Relaxed crystal structures

SrZrO3 (Pm-3m), relaxed in r2SCAN:
{"group": "Pm-3m", "cell": {"a": 4.147}, "sites": [["Sr", "1a", 0, 0, 0], ["Zr", "1b", 0.5, 0.5, 0.5], ["O", "3c", 0, 0.5, 0.5]]}

Mg2As2O7 (C2/m), relaxed in r2SCAN:
{"group": "C2/m", "cell": {"a": 6.564, "b": 8.528, "c": 4.773, "beta": 103.41}, "sites": [["Mg", "4g", 0, 0.3109, 0], ["As", "4i", 0.2344, 0, 0.4014], ["O", "2c", 0, 0, 0.5], ["O", "4i", 0.4025, 0, 0.7255], ["O", "8j", 0.2338, 0.1639, 0.2093]]}

MgTi2O5 (Cmcm), relaxed in r2SCAN:
{"group": "Cmcm", "cell": {"a": 3.729, "b": 9.725, "c": 10.015}, "sites": [["Mg", "4c", 0, 0.196, 0.25], ["Ti", "8f", 0, 0.1328, 0.5672], ["O", "4c", 0, 0.7832, 0.25], ["O", "8f", 0, 0.0465, 0.113], ["O", "8f", 0, 0.3137, 0.0623]]}

PbZrO3 (Amm2), relaxed in r2SCAN:
{"group": "Amm2", "cell": {"a": 4.134, "b": 5.894, "c": 6.024}, "sites": [["Pb", "2a", 0, 0, 0], ["Zr", "2b", 0.5, 0, 0.4408], ["O", "2a", 0, 0, 0.389], ["O", "4e", 0.5, 0.2342, 0.1516]]}
